Relaxed structures: C2/m Ni3Sn4(20-1) on Pnma BaSi2O5(100)

4 cells of Ni3Sn4(20-1) on 3 of BaSi2O5(100), with [132] along [01-1]; the film is strained by −1.1% and −4.3% in the plane and +1.9% along its normal. The learned potential PET-MAD placed the film on the substrate, for up to three pairs of terminations. DFT then relaxed up to 6 Å on each side of the interface, with the rest of the substrate held and the rest of the film rigid, and the same atoms of each slab alone.

The interface (18 Ba, 36 Ni, 90 O, 36 Si and 48 Sn atoms), relaxed in r2SCAN+rVV10:
228
Lattice="4.5807 7.658 0 -9.1613 7.658 0 0 0 48" pbc="T T F"
Ba -1.319 1.917 7.448
Ba -5.899 9.575 7.448
Ba -1.319 9.575 7.448
O -3.396 3.424 7.797
O 1.185 3.424 7.797
O -7.978 8.065 7.794
O -3.397 8.065 7.794
O 1.184 8.065 7.794
O -3.396 11.082 7.797
O -4.376 5.745 8.769
O 0.204 5.745 8.769
O -4.376 13.403 8.769
Si -3.928 4.213 9.052
Si 0.653 4.213 9.052
Si -8.508 7.277 9.051
Si -3.927 7.277 9.051
Si 0.653 7.277 9.051
Si -3.928 11.871 9.052
O -0.703 3.428 9.578
O -5.281 8.063 9.579
O -0.7 8.063 9.579
O 3.881 8.063 9.579
O -5.284 11.086 9.578
O -0.703 11.086 9.578
O -2.992 4.273 10.403
O 1.588 4.273 10.403
O -7.569 7.214 10.399
O -2.988 7.214 10.399
O 1.592 7.214 10.399
O -2.992 11.931 10.403
Si -1.661 3.472 10.902
Si -6.241 8.017 10.902
Si -1.66 8.017 10.902
Si 2.921 8.017 10.902
Si -6.242 11.13 10.902
Si -1.661 11.13 10.902
O -2.102 1.915 11.182
O -6.683 9.573 11.182
O -2.103 9.573 11.182
O -1.083 4.107 12.223
O -5.664 7.38 12.223
O -1.083 7.38 12.223
O 3.498 7.38 12.223
O -5.664 11.765 12.223
O -1.083 11.765 12.223
Ba -3.584 5.744 12.793
Ba 0.996 5.744 12.793
Ba -3.584 13.402 12.793
Ba -0.996 1.914 13.968
Ba -5.577 9.572 13.968
Ba -0.996 9.573 13.968
O -3.498 3.551 14.538
O 1.083 3.551 14.538
O -8.078 7.936 14.538
O -3.498 7.936 14.538
O 1.083 7.936 14.538
O -3.498 11.209 14.538
O -2.433 5.744 15.56
O 2.148 5.744 15.56
O -2.433 13.402 15.56
Si -2.912 4.201 15.854
Si 1.668 4.201 15.854
Si -7.493 7.286 15.854
Si -2.912 7.286 15.854
Si 1.669 7.286 15.854
Si -2.912 11.859 15.854
O -1.591 3.376 16.35
O -6.171 8.111 16.35
O -1.591 8.111 16.35
O 2.99 8.111 16.35
O -6.171 11.034 16.35
O -1.591 11.034 16.35
O -3.881 4.282 17.17
O 0.7 4.282 17.17
O -8.462 7.205 17.17
O -3.881 7.205 17.17
O 0.7 7.205 17.17
O -3.881 11.94 17.17
Si -0.622 3.457 17.666
Si -5.202 8.03 17.666
Si -0.622 8.03 17.666
Si 3.959 8.03 17.666
Si -5.202 11.115 17.666
Si -0.622 11.115 17.666
O -0.142 1.915 17.96
O -4.723 9.572 17.96
O -0.142 9.572 17.96
O -1.207 4.107 18.982
O -5.788 7.38 18.982
O -1.207 7.38 18.982
O 3.373 7.38 18.982
O -5.788 11.765 18.982
O -1.207 11.765 18.982
Ba -3.287 5.744 19.552
Ba 1.294 5.744 19.552
Ba -3.287 13.402 19.552
Ba -1.294 1.915 20.727
Ba -5.875 9.572 20.727
Ba -1.294 9.572 20.727
O -3.455 3.519 21.189
O -3.467 11.197 21.225
O 1.199 3.594 21.314
O -3.279 7.894 21.291
O -8.105 8.062 21.319
O 1.297 7.853 21.431
O -4.433 13.444 22.241
O -4.395 5.737 22.313
Si -4.008 4.154 22.523
O 0.122 5.721 22.479
Si -4.021 11.882 22.537
Si -8.568 7.321 22.636
Si -3.865 7.266 22.613
Si 0.611 4.163 22.665
Si 0.674 7.244 22.749
O -0.785 11.039 22.993
O -0.707 3.291 23.112
O -5.157 8.136 23.102
O -5.333 11.083 23.077
O -0.604 8.14 23.235
O 3.899 8.02 23.369
O -3.047 4.12 23.823
O -7.468 7.224 23.833
O -3.033 11.97 23.823
O -2.873 7.135 23.919
O 1.56 4.172 23.997
O 1.605 7.137 24.104
Si -1.744 11.095 24.324
Si -1.703 3.393 24.413
Si -6.154 8.038 24.403
Si -1.665 8.11 24.476
O -2.307 9.59 24.539
Si -6.206 11.09 24.467
Si 2.884 8.014 24.648
O -6.624 9.548 24.738
O -2.166 1.893 24.819
O -1.225 4.276 25.625
O -5.645 7.221 25.646
O -1.181 11.804 25.605
O -5.622 11.87 25.716
O -1.124 7.579 25.883
Ba -3.732 5.59 25.96
O 3.379 7.357 26.025
Ba -3.384 13.414 26.062
Ba 0.876 5.507 26.245
Sn -0.999 8.391 28.037
Sn 3.066 7.602 28.305
Sn -5.041 11.356 28.38
Sn -2.582 3.693 28.544
Sn -3.826 7.605 28.698
Sn -7.818 8.432 28.871
Ni -0.42 10.637 28.899
Ni -6.135 6.752 29.027
Ni 0.673 6.912 29.017
Ni 1.804 3.117 29.074
Ni -2.941 9.9 29.056
Ni -0.612 2.261 29.181
Ni -1.822 6.124 29.161
Ni -4.142 13.735 29.169
Ni 2.651 5.415 29.699
Ni -5.422 9.203 29.745
Ni 1.536 9.151 29.674
Sn -2.195 12.175 29.711
Sn 0.082 4.648 29.849
Ni -4.223 5.289 29.755
Sn 0.354 10.793 31.32
Sn -5.436 7.141 31.384
Sn 1.467 7.177 31.369
Sn -6.452 10.901 31.382
Sn -3.61 9.679 31.513
Sn -1.352 2.008 31.56
Sn -2.571 5.863 31.587
Sn -4.858 13.544 31.586
Sn -0.035 4.532 32.884
Sn -1.181 8.344 32.888
Sn -8.049 8.357 32.903
Sn -2.316 12.192 32.864
Ni -2.521 3.765 33.249
Ni -3.67 7.611 33.271
Ni 3.198 7.604 33.287
Ni -4.784 11.431 33.273
Ni -6.138 6.846 33.718
Ni 0.733 6.846 33.718
Ni -7.283 10.675 33.718
Ni -0.413 10.675 33.718
Ni -0.599 2.264 34.142
Ni -1.744 6.093 34.142
Ni -2.889 9.922 34.142
Ni -4.034 13.751 34.142
Sn -4.235 5.336 34.481
Sn 2.636 5.336 34.481
Sn -5.38 9.165 34.481
Sn 1.491 9.165 34.481
Sn -1.681 4.028 35.81
Sn -2.826 7.857 35.81
Sn 4.045 7.857 35.81
Sn -3.971 11.686 35.81
Sn 1.078 2.772 36.085
Sn -6.938 6.601 36.085
Sn -0.067 6.601 36.085
Sn -1.212 10.43 36.085
Sn -4.377 5.292 37.494
Sn 2.494 5.292 37.494
Sn -5.522 9.121 37.494
Sn 1.349 9.121 37.494
Ni 0.003 4.536 37.723
Ni -8.014 8.365 37.723
Ni -1.143 8.365 37.723
Ni -2.288 12.194 37.723
Ni -2.44 3.79 38.194
Ni -3.585 7.619 38.194
Ni 3.286 7.619 38.194
Ni -4.73 11.448 38.194
Ni -6.082 6.863 38.606
Ni 0.789 6.863 38.606
Ni -7.227 10.692 38.606
Ni -0.356 10.692 38.606
Sn -0.546 2.276 39.012
Sn -1.691 6.105 39.012
Sn -2.837 9.934 39.012
Sn -3.982 13.762 39.012
Sn 0.812 4.786 40.337
Sn -7.204 8.615 40.337
Sn -0.333 8.615 40.337
Sn -1.479 12.444 40.337
Sn -3.205 3.558 40.61
Sn -4.35 7.387 40.61
Sn 2.521 7.387 40.61
Sn -5.495 11.216 40.61

The strained slab of C2/m Ni3Sn4(20-1) alone (36 Ni and 48 Sn atoms), relaxed in r2SCAN+rVV10:
84
Lattice="4.5807 7.658 0 -9.1613 7.658 0 0 0 25.6" pbc="T T F"
Sn -2.697 3.727 6.7
Sn -3.877 7.522 6.748
Sn 2.99 7.523 6.745
Sn -4.985 11.384 6.704
Sn -0.996 8.41 7.007
Sn -7.875 8.407 7.094
Ni 1.829 3.072 7.302
Ni -6.171 6.752 7.301
Ni 0.697 6.755 7.295
Ni -0.465 10.728 7.301
Ni -0.72 2.203 7.436
Ni -3.001 9.858 7.43
Ni -1.887 6.076 7.459
Ni -4.185 13.729 7.473
Sn 0.02 4.533 8.015
Ni -4.25 5.321 8.042
Ni 2.616 5.323 8.045
Ni -5.418 9.157 7.978
Ni 1.445 9.158 7.974
Sn -2.272 12.191 8.023
Sn -5.44 7.125 9.644
Sn 1.422 7.132 9.64
Sn -6.501 10.844 9.644
Sn 0.366 10.845 9.642
Sn -1.398 1.988 9.835
Sn -3.678 9.641 9.83
Sn -2.584 5.87 9.868
Sn -4.888 13.525 9.878
Sn -0.056 4.513 11.134
Sn -2.347 12.173 11.134
Sn -8.075 8.341 11.175
Sn -1.202 8.34 11.173
Ni -2.536 3.759 11.547
Ni -4.825 11.414 11.547
Ni -3.697 7.592 11.559
Ni 3.17 7.593 11.561
Ni -6.165 6.832 11.994
Ni 0.706 6.832 11.994
Ni -7.31 10.661 11.994
Ni -0.439 10.661 11.994
Ni -0.625 2.25 12.419
Ni -1.77 6.079 12.419
Ni -2.915 9.908 12.419
Ni -4.06 13.737 12.419
Sn -4.261 5.322 12.758
Sn 2.61 5.322 12.758
Sn -5.406 9.151 12.758
Sn 1.465 9.151 12.758
Sn -1.707 4.014 14.086
Sn -2.852 7.843 14.086
Sn 4.019 7.843 14.086
Sn -3.997 11.672 14.086
Sn 1.052 2.759 14.361
Sn -6.964 6.588 14.361
Sn -0.093 6.588 14.361
Sn -1.238 10.417 14.361
Sn -4.403 5.278 15.771
Sn 2.468 5.278 15.771
Sn -5.548 9.107 15.771
Sn 1.323 9.107 15.771
Ni -0.023 4.522 16
Ni -8.04 8.351 16
Ni -1.169 8.351 16
Ni -2.314 12.18 16
Ni -2.466 3.776 16.47
Ni -3.611 7.605 16.47
Ni 3.26 7.605 16.47
Ni -4.756 11.434 16.47
Ni -6.108 6.85 16.883
Ni 0.763 6.85 16.883
Ni -7.253 10.679 16.883
Ni -0.382 10.679 16.883
Sn -0.572 2.262 17.289
Sn -1.717 6.091 17.289
Sn -2.863 9.92 17.289
Sn -4.008 13.749 17.289
Sn 0.786 4.772 18.614
Sn -7.23 8.601 18.614
Sn -0.359 8.601 18.614
Sn -1.505 12.43 18.614
Sn -3.231 3.544 18.887
Sn -4.376 7.373 18.887
Sn 2.495 7.373 18.887
Sn -5.521 11.202 18.887

The interface (18 Ba, 36 Ni, 90 O, 36 Si and 48 Sn atoms), relaxed in r2SCAN+rVV10:
228
Lattice="4.5807 7.658 0 -9.1613 7.658 0 0 0 48" pbc="T T F"
Ba -1.319 1.917 7.182
Ba -5.899 9.575 7.182
Ba -1.319 9.575 7.182
O -3.396 3.424 7.531
O 1.185 3.424 7.531
O -7.978 8.065 7.528
O -3.397 8.065 7.528
O 1.184 8.065 7.528
O -3.396 11.082 7.531
O -4.376 5.745 8.503
O 0.204 5.745 8.503
O -4.376 13.403 8.503
Si -3.928 4.213 8.786
Si 0.653 4.213 8.786
Si -8.508 7.277 8.784
Si -3.927 7.277 8.784
Si 0.653 7.277 8.784
Si -3.928 11.871 8.786
O -0.703 3.428 9.312
O -5.281 8.063 9.313
O -0.7 8.063 9.313
O 3.881 8.063 9.313
O -5.284 11.086 9.312
O -0.703 11.086 9.312
O -2.992 4.273 10.136
O 1.588 4.273 10.136
O -7.569 7.214 10.133
O -2.988 7.214 10.133
O 1.592 7.214 10.133
O -2.992 11.931 10.136
Si -1.661 3.472 10.636
Si -6.241 8.017 10.636
Si -1.66 8.017 10.636
Si 2.921 8.017 10.636
Si -6.242 11.13 10.636
Si -1.661 11.13 10.636
O -2.102 1.915 10.916
O -6.683 9.573 10.916
O -2.103 9.573 10.916
O -1.083 4.107 11.957
O -5.664 7.38 11.957
O -1.083 7.38 11.957
O 3.498 7.38 11.957
O -5.664 11.765 11.957
O -1.083 11.765 11.957
Ba -3.584 5.744 12.527
Ba 0.996 5.744 12.527
Ba -3.584 13.402 12.527
Ba -0.996 1.914 13.702
Ba -5.577 9.572 13.702
Ba -0.996 9.573 13.702
O -3.498 3.551 14.272
O 1.083 3.551 14.272
O -8.078 7.936 14.272
O -3.498 7.936 14.272
O 1.083 7.936 14.272
O -3.498 11.209 14.272
O -2.433 5.744 15.294
O 2.148 5.744 15.294
O -2.433 13.402 15.294
Si -2.912 4.201 15.588
Si 1.668 4.201 15.588
Si -7.493 7.286 15.588
Si -2.912 7.286 15.588
Si 1.669 7.286 15.588
Si -2.912 11.859 15.588
O -1.591 3.376 16.084
O -6.171 8.111 16.084
O -1.591 8.111 16.084
O 2.99 8.111 16.084
O -6.171 11.034 16.084
O -1.591 11.034 16.084
O -3.881 4.282 16.904
O 0.7 4.282 16.904
O -8.462 7.205 16.904
O -3.881 7.205 16.904
O 0.7 7.205 16.904
O -3.881 11.94 16.904
Si -0.622 3.457 17.4
Si -5.202 8.03 17.4
Si -0.622 8.03 17.4
Si 3.959 8.03 17.4
Si -5.202 11.115 17.4
Si -0.622 11.115 17.4
O -0.142 1.915 17.694
O -4.723 9.572 17.694
O -0.142 9.572 17.694
O -1.207 4.107 18.716
O -5.788 7.38 18.716
O -1.207 7.38 18.716
O 3.373 7.38 18.716
O -5.788 11.765 18.716
O -1.207 11.765 18.716
Ba -3.287 5.744 19.286
Ba 1.294 5.744 19.286
Ba -3.287 13.402 19.286
Ba -1.294 1.915 20.461
Ba -5.875 9.572 20.461
Ba -1.294 9.572 20.461
O 1.175 3.545 21.03
O -3.382 3.56 21.038
O -3.413 7.929 21.021
O 1.18 7.938 21.024
O -8.016 7.957 20.997
O -3.413 11.185 20.983
O 0.125 5.743 22.05
O -4.425 13.394 22.023
O -4.438 5.737 22.109
Si 0.6 4.199 22.347
Si -8.582 7.297 22.312
Si 0.593 7.292 22.34
Si -3.979 11.837 22.303
Si -3.954 4.186 22.368
Si -3.978 7.297 22.352
O -0.732 8.11 22.828
O 3.829 8.084 22.834
O -5.31 11.039 22.809
O -0.7 3.368 22.878
O -5.298 8.118 22.856
O -0.691 11.014 22.865
O 1.587 4.301 23.65
O -7.603 7.245 23.616
O -3.005 11.88 23.608
O -2.982 4.246 23.685
O -3.007 7.245 23.664
O 1.547 7.229 23.667
Si -6.254 11.112 24.147
Si -1.652 3.424 24.215
Si -1.655 8.033 24.184
Si 2.891 8.028 24.179
Si -6.289 8.075 24.163
Si -1.679 11.078 24.172
O -6.776 9.601 24.41
O -2.143 1.898 24.478
O -2.138 9.556 24.475
O 3.443 7.248 25.441
O -1.079 7.257 25.43
O -5.667 11.849 25.416
O -1.193 11.883 25.44
O -1.08 4.153 25.495
O -5.797 7.322 25.459
Ba -3.78 5.788 25.765
Ba -3.516 13.395 25.768
Ba 0.967 5.723 25.865
Sn -0.438 0.492 28.035
Sn -2.377 3.691 28.078
Sn -2.629 8.196 28.087
Sn -5.139 11.294 28.072
Sn 1.315 3.026 29.195
Sn -0.926 10.74 29.173
Sn -6.656 6.885 29.264
Sn 0.211 6.877 29.301
Ni -2.222 6.092 29.629
Ni -4.521 13.738 29.578
Ni -1.061 2.303 29.736
Ni -3.372 10.035 29.708
Ni 2.188 5.337 29.984
Ni -4.695 5.378 30.022
Ni -5.826 9.26 29.97
Ni 1.057 9.267 29.975
Ni -1.38 8.491 30.535
Ni -0.26 4.635 30.562
Ni -8.248 8.461 30.58
Ni -2.532 12.319 30.57
Sn -3.929 7.708 30.771
Sn 2.943 7.667 30.785
Sn -2.775 3.911 30.952
Sn -5.04 11.575 30.966
Sn -0.164 2.538 32.204
Sn -1.332 6.443 32.176
Sn -2.445 10.208 32.189
Sn -3.613 14.1 32.182
Sn 1.418 5.138 32.437
Sn -6.556 8.987 32.422
Sn 0.308 8.985 32.412
Sn -5.45 5.149 32.452
Sn -2.874 3.837 33.811
Sn -4.019 7.666 33.811
Sn 2.852 7.666 33.811
Sn -5.164 11.495 33.811
Ni 1.506 3.08 34.15
Ni -6.51 6.909 34.15
Ni 0.361 6.909 34.15
Ni -0.784 10.738 34.15
Ni -0.97 2.327 34.575
Ni -2.116 6.156 34.575
Ni -3.261 9.985 34.575
Ni -4.406 13.814 34.575
Ni -4.592 5.403 34.999
Ni 2.279 5.403 34.999
Ni -5.737 9.232 34.999
Ni 1.134 9.232 34.999
Sn -0.212 4.646 35.339
Sn -8.228 8.475 35.339
Sn -1.357 8.475 35.339
Sn -2.503 12.304 35.339
Sn -5.661 7.171 36.692
Sn 1.21 7.171 36.692
Sn -6.806 11 36.692
Sn 0.065 11 36.692
Sn -1.772 2.083 36.938
Sn -2.917 5.912 36.938
Sn -4.062 9.742 36.938
Sn -5.207 13.57 36.938
Sn -0.288 4.622 38.331
Sn -8.304 8.451 38.331
Sn -1.433 8.451 38.331
Sn -2.579 12.28 38.331
Ni -2.843 3.848 38.541
Ni -3.988 7.677 38.541
Ni 2.883 7.677 38.541
Ni -5.133 11.506 38.541
Ni 1.59 3.104 39.112
Ni -6.426 6.933 39.112
Ni 0.445 6.933 39.112
Ni -0.701 10.762 39.112
Ni -0.9 2.348 39.382
Ni -2.046 6.177 39.382
Ni -3.191 10.006 39.382
Ni -4.336 13.835 39.382
Sn -4.476 5.437 39.885
Sn 2.395 5.437 39.885
Sn -5.621 9.266 39.885
Sn 1.25 9.266 39.885
Sn -1.64 4.21 41.036
Sn -2.785 8.039 41.036
Sn 4.085 8.039 41.036
Sn -3.931 11.868 41.036

The strained slab of C2/m Ni3Sn4(20-1) alone (36 Ni and 48 Sn atoms), relaxed in r2SCAN+rVV10:
84
Lattice="4.5807 7.658 0 -9.1613 7.658 0 0 0 26.88" pbc="T T F"
Sn -1.916 4.14 6.975
Sn -3.061 7.969 6.975
Sn 3.81 7.969 6.975
Sn -4.206 11.798 6.975
Sn 1.3 3.003 8.094
Sn -6.716 6.832 8.094
Sn 0.155 6.832 8.094
Sn -0.99 10.661 8.094
Ni -1.124 2.28 8.618
Ni -2.27 6.109 8.618
Ni -3.415 9.938 8.618
Ni -4.56 13.767 8.618
Ni -4.744 5.351 8.879
Ni 2.127 5.351 8.879
Ni -5.89 9.18 8.879
Ni 0.981 9.18 8.879
Ni -0.301 4.609 9.406
Ni -8.317 8.438 9.406
Ni -1.446 8.438 9.406
Ni -2.591 12.267 9.406
Sn -2.866 3.836 9.756
Sn -4.011 7.665 9.756
Sn 2.86 7.665 9.756
Sn -5.156 11.494 9.756
Sn -0.23 2.543 11.066
Sn -1.375 6.372 11.066
Sn -2.521 10.201 11.066
Sn -3.666 14.03 11.066
Sn -5.517 5.112 11.304
Sn 1.354 5.112 11.304
Sn -6.662 8.941 11.304
Sn 0.208 8.941 11.304
Sn -2.938 3.806 12.684
Sn -4.084 7.635 12.684
Sn 2.787 7.635 12.684
Sn -5.229 11.464 12.684
Ni 1.441 3.049 13.023
Ni -6.575 6.878 13.023
Ni 0.296 6.878 13.023
Ni -0.849 10.707 13.023
Ni -1.035 2.296 13.448
Ni -2.18 6.125 13.448
Ni -3.325 9.954 13.448
Ni -4.471 13.783 13.448
Ni -4.657 5.373 13.872
Ni 2.214 5.373 13.872
Ni -5.802 9.202 13.872
Ni 1.069 9.202 13.872
Sn -0.277 4.615 14.211
Sn -8.293 8.444 14.211
Sn -1.422 8.444 14.211
Sn -2.567 12.273 14.211
Sn -5.726 7.14 15.565
Sn 1.145 7.14 15.565
Sn -6.871 10.969 15.565
Sn 0 10.969 15.565
Sn -1.836 2.053 15.811
Sn -2.982 5.882 15.811
Sn -4.127 9.711 15.811
Sn -5.272 13.54 15.811
Sn -0.353 4.591 17.204
Sn -8.369 8.421 17.204
Sn -1.498 8.421 17.204
Sn -2.643 12.249 17.204
Ni -2.907 3.817 17.414
Ni -4.053 7.646 17.414
Ni 2.818 7.646 17.414
Ni -5.198 11.475 17.414
Ni 1.525 3.073 17.985
Ni -6.491 6.902 17.985
Ni 0.38 6.902 17.985
Ni -0.765 10.731 17.985
Ni -0.965 2.317 18.254
Ni -2.11 6.146 18.254
Ni -3.256 9.975 18.254
Ni -4.401 13.804 18.254
Sn -4.541 5.406 18.758
Sn 2.33 5.406 18.758
Sn -5.686 9.235 18.758
Sn 1.185 9.235 18.758
Sn -1.705 4.179 19.909
Sn -2.85 8.008 19.909
Sn 4.021 8.008 19.909
Sn -3.995 11.837 19.909

The interface (18 Ba, 36 Ni, 90 O, 36 Si and 48 Sn atoms), relaxed in r2SCAN+rVV10:
228
Lattice="4.5807 7.658 0 -9.1613 7.658 0 0 0 48" pbc="T T F"
Ba -1.319 1.917 7.082
Ba -5.899 9.575 7.082
Ba -1.319 9.575 7.082
O -3.396 3.424 7.43
O 1.185 3.424 7.43
O -7.978 8.065 7.427
O -3.397 8.065 7.427
O 1.184 8.065 7.427
O -3.396 11.082 7.43
O -4.376 5.745 8.402
O 0.204 5.745 8.402
O -4.376 13.403 8.402
Si -3.928 4.213 8.685
Si 0.653 4.213 8.685
Si -8.508 7.277 8.684
Si -3.927 7.277 8.684
Si 0.653 7.277 8.684
Si -3.928 11.871 8.685
O -0.703 3.428 9.211
O -5.281 8.063 9.212
O -0.7 8.063 9.212
O 3.881 8.063 9.212
O -5.284 11.086 9.211
O -0.703 11.086 9.211
O -2.992 4.273 10.036
O 1.588 4.273 10.036
O -7.569 7.214 10.032
O -2.988 7.214 10.032
O 1.592 7.214 10.032
O -2.992 11.931 10.036
Si -1.661 3.472 10.535
Si -6.241 8.017 10.535
Si -1.66 8.017 10.535
Si 2.921 8.017 10.535
Si -6.242 11.13 10.535
Si -1.661 11.13 10.535
O -2.102 1.915 10.815
O -6.683 9.573 10.815
O -2.103 9.573 10.815
O -1.083 4.107 11.856
O -5.664 7.38 11.856
O -1.083 7.38 11.856
O 3.498 7.38 11.856
O -5.664 11.765 11.856
O -1.083 11.765 11.856
Ba -3.584 5.744 12.426
Ba 0.996 5.744 12.426
Ba -3.584 13.402 12.426
Ba -0.996 1.914 13.601
Ba -5.577 9.572 13.601
Ba -0.996 9.573 13.601
O -3.498 3.551 14.171
O 1.083 3.551 14.171
O -8.078 7.936 14.171
O -3.498 7.936 14.171
O 1.083 7.936 14.171
O -3.498 11.209 14.171
O -2.433 5.744 15.193
O 2.148 5.744 15.193
O -2.433 13.402 15.193
Si -2.912 4.201 15.487
Si 1.668 4.201 15.487
Si -7.493 7.286 15.487
Si -2.912 7.286 15.487
Si 1.669 7.286 15.487
Si -2.912 11.859 15.487
O -1.591 3.376 15.983
O -6.171 8.111 15.983
O -1.591 8.111 15.983
O 2.99 8.111 15.983
O -6.171 11.034 15.983
O -1.591 11.034 15.983
O -3.881 4.282 16.803
O 0.7 4.282 16.803
O -8.462 7.205 16.803
O -3.881 7.205 16.803
O 0.7 7.205 16.803
O -3.881 11.94 16.803
Si -0.622 3.457 17.299
Si -5.202 8.03 17.299
Si -0.622 8.03 17.299
Si 3.959 8.03 17.299
Si -5.202 11.115 17.299
Si -0.622 11.115 17.299
O -0.142 1.915 17.593
O -4.723 9.572 17.593
O -0.142 9.572 17.593
O -1.207 4.107 18.615
O -5.788 7.38 18.615
O -1.207 7.38 18.615
O 3.373 7.38 18.615
O -5.788 11.765 18.615
O -1.207 11.765 18.615
Ba -3.287 5.744 19.185
Ba 1.294 5.744 19.185
Ba -3.287 13.402 19.185
Ba -1.294 1.915 20.36
Ba -5.875 9.572 20.36
Ba -1.294 9.572 20.36
O 1.171 3.544 20.922
O -3.396 3.557 20.941
O -3.379 7.927 20.928
O 1.18 7.947 20.934
O -8.002 7.956 20.902
O -3.401 11.201 20.908
O -4.434 5.748 21.997
O 0.153 5.747 21.966
O -4.406 13.406 21.968
Si 0.602 4.191 22.244
Si -8.553 7.311 22.232
Si -3.966 11.844 22.233
Si -3.965 4.195 22.268
Si -3.957 7.3 22.257
Si 0.611 7.298 22.256
O -5.272 8.135 22.748
O -5.3 11.048 22.732
O -0.719 3.382 22.759
O -0.708 8.108 22.772
O 3.865 8.108 22.758
O -0.697 11.027 22.781
O -7.564 7.268 23.529
O -2.996 11.881 23.547
O -2.993 4.266 23.584
O 1.576 4.252 23.555
O -2.994 7.24 23.577
O 1.586 7.231 23.57
Si -1.657 3.447 24.107
Si -1.65 8.035 24.116
Si -6.228 8.068 24.08
Si 2.914 8.057 24.096
Si -6.239 11.115 24.078
Si -1.661 11.085 24.108
O -2.152 1.922 24.369
O -6.703 9.589 24.376
O -2.125 9.561 24.407
O -5.706 7.275 25.338
O -5.695 11.907 25.329
O -1.094 4.198 25.375
O -1.108 7.254 25.376
O 3.461 7.303 25.373
O -1.153 11.877 25.377
Ba -3.612 13.426 25.625
Ba 0.991 5.728 25.72
Ba -3.666 5.756 25.715
Sn -3.379 8.296 28.718
Sn 3.463 8.293 28.669
Sn -2.128 4.255 28.777
Sn -4.492 11.875 28.805
Sn 0.788 3.161 28.91
Sn -1.494 10.858 28.85
Sn -7.291 6.978 29.016
Sn -0.434 6.993 28.958
Sn -4.756 5.628 30.287
Sn 2.101 5.633 30.285
Sn -5.911 9.476 30.324
Sn 0.956 9.481 30.314
Ni -1.511 8.724 30.636
Ni -0.364 4.883 30.709
Ni -8.391 8.727 30.661
Ni -2.651 12.541 30.715
Ni -2.889 4.132 31.235
Ni -4.025 7.956 31.196
Ni 2.84 7.953 31.18
Ni -5.184 11.789 31.246
Ni -6.45 7.211 31.648
Ni 0.42 7.211 31.65
Ni 1.56 3.373 31.663
Ni -0.723 11.03 31.661
Sn -0.928 2.624 31.787
Sn -2.07 6.468 31.775
Sn -3.205 10.286 31.777
Sn -4.367 14.125 31.785
Sn 0.47 5.132 33.264
Sn -7.545 8.95 33.264
Sn -0.669 8.949 33.261
Sn -1.821 12.789 33.264
Sn -3.655 3.863 33.593
Sn -4.789 7.694 33.575
Sn 2.082 7.696 33.571
Sn -5.949 11.515 33.596
Sn -1.074 2.549 34.894
Sn -2.219 6.378 34.894
Sn -3.364 10.207 34.894
Sn -4.509 14.036 34.894
Ni -4.71 5.621 35.233
Ni 2.161 5.621 35.233
Ni -5.855 9.45 35.233
Ni 1.016 9.45 35.233
Ni -0.316 4.868 35.657
Ni -8.332 8.697 35.657
Ni -1.461 8.697 35.657
Ni -2.606 12.526 35.657
Ni -2.792 4.115 36.082
Ni -3.937 7.944 36.082
Ni 2.934 7.945 36.082
Ni -5.082 11.774 36.082
Sn 1.588 3.357 36.514
Sn -6.428 7.186 36.514
Sn 0.443 7.186 36.514
Sn -0.703 11.015 36.514
Sn -3.892 5.874 37.781
Sn 2.979 5.874 37.781
Sn -5.038 9.703 37.781
Sn 1.833 9.703 37.781
Sn 0.033 0.795 37.989
Sn -1.113 4.623 37.989
Sn -2.258 8.453 37.989
Sn -3.403 12.281 37.989
Ni -1.044 2.557 39.632
Ni -2.189 6.386 39.632
Ni -3.334 10.215 39.632
Ni -4.479 14.044 39.632
Sn 1.506 3.333 39.667
Sn -6.51 7.162 39.667
Sn 0.361 7.162 39.667
Sn -0.784 10.991 39.667
Ni -4.569 5.661 40.196
Ni 2.302 5.661 40.196
Ni -5.714 9.49 40.196
Ni 1.157 9.49 40.196
Ni -0.269 4.885 40.314
Ni -8.285 8.714 40.314
Ni -1.414 8.714 40.314
Ni -2.559 12.543 40.314
Sn -2.608 4.167 40.923
Sn -3.753 7.996 40.923
Sn 3.118 7.996 40.923
Sn -4.898 11.825 40.923
